Relaxed surfaces of Nb3Te2 (I4/mmm)

Miller indices refer to the conventional cell with roughly a = 3.5 Å, c = 19.0 Å. A slab's termination, or an adsorbate's site, needn't be the most stable one. Unless it was free, the lattice is the bulk crystal's, which may come from another functional.

A (001) slab (Nb3Te2), relaxed in RPBE:
5
Lattice="3.5142 0 0 0 3.5142 0 0 0 20.8116" pbc="T T F"
Te 0 0 7.375
Nb 1.757 1.757 8.891
Nb 0 0 10.406
Nb 1.757 1.757 11.921
Te 0 0 13.437

A (001) slab with H added as an adsorbate (HNb12Te8), relaxed in RPBE with the first 12 atoms held:
21
Lattice="7.0283 0 0 0 7.0283 0 0 0 20.8116" pbc="T T F"
Te 0 0 6.125
Te 3.514 0 6.125
Te 0 3.514 6.125
Te 3.514 3.514 6.125
Nb 1.757 1.757 7.641
Nb 5.271 1.757 7.641
Nb 1.757 5.271 7.641
Nb 5.271 5.271 7.641
Nb 0 0 9.156
Nb 3.514 0 9.156
Nb 0 3.514 9.156
Nb 3.514 3.514 9.156
H 0 1.757 9.901
Nb 1.797 1.757 10.688
Nb 5.232 1.757 10.688
Nb 1.762 5.271 10.664
Nb 5.267 5.271 10.664
Te 0 3.536 12.216
Te 3.514 3.526 12.209
Te 0 7.006 12.216
Te 3.514 7.017 12.209

A (001) slab with H added as an adsorbate (HNb12Te8), relaxed in RPBE with the first 12 atoms held:
21
Lattice="7.0283 0 0 0 7.0283 0 0 0 20.8116" pbc="T T F"
Te 0 0 6.125
Te 3.514 0 6.125
Te 0 3.514 6.125
Te 3.514 3.514 6.125
Nb 1.757 1.757 7.641
Nb 5.271 1.757 7.641
Nb 1.757 5.271 7.641
Nb 5.271 5.271 7.641
Nb 0 0 9.156
Nb 3.514 0 9.156
Nb 0 3.514 9.156
Nb 3.514 3.514 9.156
Nb 5.271 5.271 10.611
Nb 5.271 1.757 10.694
Nb 1.757 5.271 10.694
Nb 1.757 1.757 10.828
Te 3.549 3.549 12.179
Te 6.994 3.549 12.179
Te 3.549 6.994 12.179
Te 6.994 6.994 12.179
H 1.757 1.757 12.641
